Relaxed surfaces of BeSiN2 (Pca21)

Miller indices refer to the conventional cell with roughly a = 5.0 Å, b = 5.7 Å, c = 9.4 Å. A slab's termination, or an adsorbate's site, needn't be the most stable one. Unless it was free, the lattice is the bulk crystal's, which may come from another functional.

A (010) slab (16 Be, 32 N and 16 Si atoms), relaxed in r2SCAN:
64
Lattice="4.9681 0 0 0 9.3523 0 0 0 23.7904" pbc="T T F"
N 3.715 4.037 6.824
N 3.737 8.714 6.824
N 2.087 1.713 6.933
N 0.397 6.389 6.933
Be 3.561 2.472 7.046
Be 3.891 7.148 7.046
Si 2.312 0.08 7.117
Si 0.172 4.756 7.117
Be 2.883 4.665 8.214
Be 4.569 9.341 8.214
N 4.54 1.757 8.308
Si 1.211 2.316 8.276
N 1.245 4.064 8.265
N 2.912 6.433 8.308
Si 1.273 6.992 8.276
N 1.239 8.74 8.265
N 2.057 1.77 9.727
Si 3.71 2.323 9.745
N 0.427 6.446 9.727
Si 3.742 6.999 9.745
N 3.717 4.069 9.76
Be 0.418 4.675 9.775
N 3.735 8.745 9.76
Be 2.066 9.351 9.775
N 4.526 1.732 11.159
Be 1.23 2.325 11.175
N 1.246 4.097 11.195
Si 2.892 4.666 11.169
N 2.926 6.408 11.159
Be 1.254 7.001 11.175
N 1.238 8.774 11.195
Si 4.56 9.342 11.169
N 2.042 1.732 12.631
Be 3.714 2.325 12.615
N 3.73 4.097 12.595
Si 0.408 4.666 12.621
N 0.442 6.408 12.631
Be 3.738 7.001 12.615
N 3.722 8.774 12.595
Si 2.076 9.342 12.621
Si 1.226 2.323 14.045
N 1.233 4.069 14.03
Be 2.902 4.675 14.015
Si 1.258 6.999 14.045
N 1.251 8.745 14.03
Be 4.55 9.351 14.015
N 4.541 1.77 14.064
N 2.911 6.446 14.064
N 2.056 1.757 15.482
Si 3.695 2.316 15.514
N 3.729 4.064 15.526
N 0.428 6.433 15.482
Si 3.757 6.992 15.514
N 3.723 8.74 15.526
Be 0.399 4.665 15.576
Be 2.085 9.341 15.576
Si 4.796 0.08 16.674
Be 1.077 2.472 16.745
Si 2.656 4.756 16.674
Be 1.407 7.148 16.745
N 4.571 1.713 16.857
N 2.881 6.389 16.857
N 1.231 4.037 16.967
N 1.253 8.714 16.967

A (110) slab (24 Be, 48 N and 24 Si atoms), relaxed in r2SCAN:
96
Lattice="7.5873 0 0 0 9.3523 0 0 0 24.6777" pbc="T T F"
N 6.806 7.667 6.924
Be 6.967 9.215 7.063
N 0.772 0.651 7.201
N 0.828 5.345 7.192
Be 0.591 6.996 7.331
Be 0.909 2.201 7.357
N 2.379 2.981 7.559
Si 2.21 4.617 7.715
N 4.08 7.673 7.872
Si 5.672 7.031 7.968
N 5.666 0.608 8.124
N 5.669 5.315 8.131
Be 4.133 9.246 8.081
N 7.27 2.994 8.276
Si 7.236 4.76 8.319
Si 5.792 2.259 8.391
Si 1.346 0.014 8.631
N 1.39 7.623 8.725
N 2.968 0.61 9.041
Si 2.983 2.339 9.034
N 3.011 5.307 9.028
Si 2.999 7.067 9.014
N 4.594 2.939 9.331
Be 4.637 4.743 9.313
N 6.22 7.585 9.671
Si 6.261 9.288 9.724
N 0.255 5.219 9.949
N 0.277 0.569 9.981
Be 0.253 7.019 9.967
Be 0.322 2.294 10.078
N 1.927 2.894 10.315
Be 1.865 4.674 10.337
N 3.492 7.584 10.625
Be 3.513 9.338 10.638
N 5.171 0.571 10.941
N 5.158 5.241 10.943
Be 5.15 7.016 10.894
Be 5.157 2.323 10.999
Si 6.782 4.678 11.206
N 6.785 2.919 11.253
Be 0.821 9.34 11.548
N 0.811 7.575 11.575
N 2.443 0.586 11.905
Si 2.446 2.33 11.885
N 2.455 5.266 11.865
Si 2.43 7.015 11.856
N 4.048 2.928 12.175
Si 4.071 4.673 12.16
N 5.703 7.604 12.503
Si 5.679 9.349 12.518
N 7.295 0.589 12.813
Si 7.32 2.339 12.822
N 7.307 5.262 12.772
Si 7.304 7.007 12.793
N 1.351 2.899 13.102
Be 1.342 4.664 13.13
N 2.965 7.595 13.425
Si 2.968 0.002 13.471
N 4.592 0.565 13.734
N 4.579 5.247 13.737
Be 4.593 6.999 13.679
Be 4.601 2.34 13.784
Be 6.237 4.662 14.04
N 6.258 2.908 14.053
Be 0.298 9.35 14.341
N 0.236 7.57 14.363
Be 1.84 6.97 14.599
N 1.908 0.543 14.728
Be 1.91 2.342 14.711
N 1.886 5.245 14.697
N 3.53 2.909 15.007
Si 3.489 4.612 14.953
N 5.156 7.615 15.347
Be 5.113 0.067 15.365
N 6.739 0.631 15.649
N 6.782 5.286 15.637
Si 6.767 7.015 15.644
Si 6.751 2.391 15.664
N 0.773 2.947 15.952
Si 0.817 4.69 16.046
Si 3.958 6.936 16.286
Si 2.514 0.084 16.358
N 2.48 7.67 16.402
N 4.081 0.638 16.547
Be 5.617 4.57 16.596
N 4.084 5.285 16.554
Si 4.078 2.355 16.71
N 5.67 2.997 16.805
Si 7.54 9.293 16.963
N 7.371 7.657 17.118
Be 1.572 2.32 17.347
Be 1.254 6.877 17.32
N 1.335 0.668 17.485
N 1.39 5.327 17.476
Be 2.784 4.539 17.615
N 2.944 2.991 17.754

A (100) slab (24 Be, 48 N and 24 Si atoms), relaxed in r2SCAN:
96
Lattice="5.7346 0 0 0 9.3523 0 0 0 27.8201" pbc="T T F"
N 2.115 2.959 6.875
N 4.988 3 6.851
Be 4.989 4.536 7.002
Si 2.133 4.57 7.019
Be 3.627 2.124 7.136
N 0.705 5.508 7.088
Si 0.617 2.301 7.529
N 0.704 0.602 7.718
N 3.591 0.581 7.652
N 3.549 5.317 7.654
Si 0.716 7.018 7.835
Be 3.56 6.978 7.945
Si 2.188 0.131 8.402
Be 4.971 0.121 8.37
N 2.142 7.635 8.435
N 5.01 7.556 8.503
N 0.686 2.911 9.325
Si 3.582 4.621 9.382
N 3.565 2.974 9.536
Be 0.696 4.513 9.686
N 5.01 5.295 10.139
N 2.149 0.556 10.157
N 5.001 0.59 10.209
Be 2.137 2.316 10.153
Si 5.004 2.326 10.165
N 2.146 5.266 10.176
Be 2.139 7.032 10.227
Si 5.021 7.042 10.204
Be 0.718 0.032 10.967
Si 3.567 0.029 10.984
N 0.704 7.584 11.01
N 3.589 7.61 10.969
N 5.048 2.903 11.845
N 2.126 2.932 11.89
Be 5.017 4.645 11.887
Si 2.162 4.659 11.855
N 0.738 5.274 12.649
N 0.73 0.593 12.688
N 3.562 0.565 12.657
Si 0.714 2.336 12.682
Be 3.588 2.337 12.662
N 3.575 5.248 12.67
Si 0.717 7.021 12.666
Be 3.584 7.022 12.667
Si 2.148 0 13.492
N 2.135 7.607 13.467
N 5.032 7.579 13.485
Be 5.014 9.35 13.471
N 0.702 2.903 14.335
Be 0.721 4.674 14.349
Si 3.587 4.676 14.328
N 3.599 2.931 14.353
N 2.159 0.572 15.15
N 5.005 5.269 15.132
Si 5.021 7.012 15.138
N 4.997 0.598 15.171
Be 2.15 2.346 15.154
Si 5.017 2.345 15.154
N 2.172 5.241 15.163
Be 2.146 7.013 15.158
N 3.609 7.608 15.931
Be 0.718 9.321 15.933
N 0.686 7.579 15.975
Si 3.573 9.335 15.965
N 5.03 2.908 16.81
Si 2.168 4.705 16.836
N 2.145 2.934 16.851
Be 5.017 4.708 16.853
N 3.588 0.59 17.644
Si 0.714 2.366 17.616
Be 3.595 2.356 17.593
N 0.733 5.266 17.611
N 0.724 0.619 17.681
N 3.586 5.232 17.663
Si 0.731 7.002 17.656
Be 3.597 6.993 17.667
Be 5.039 9.19 18.134
N 2.17 7.65 18.284
Si 2.152 9.297 18.438
N 5.048 7.587 18.495
N 0.724 2.88 19.317
N 3.592 2.959 19.385
Si 3.547 4.807 19.418
Be 0.763 4.798 19.45
Be 2.175 2.302 19.875
Si 5.019 2.342 19.985
N 5.03 5.279 20.102
N 2.186 0.641 20.166
N 2.144 5.257 20.168
Si 5.118 6.978 20.292
N 5.029 0.832 20.732
Be 2.108 6.8 20.685
Be 0.745 9.212 20.819
Si 3.602 9.246 20.801
N 3.62 7.635 20.945
N 0.747 7.677 20.969
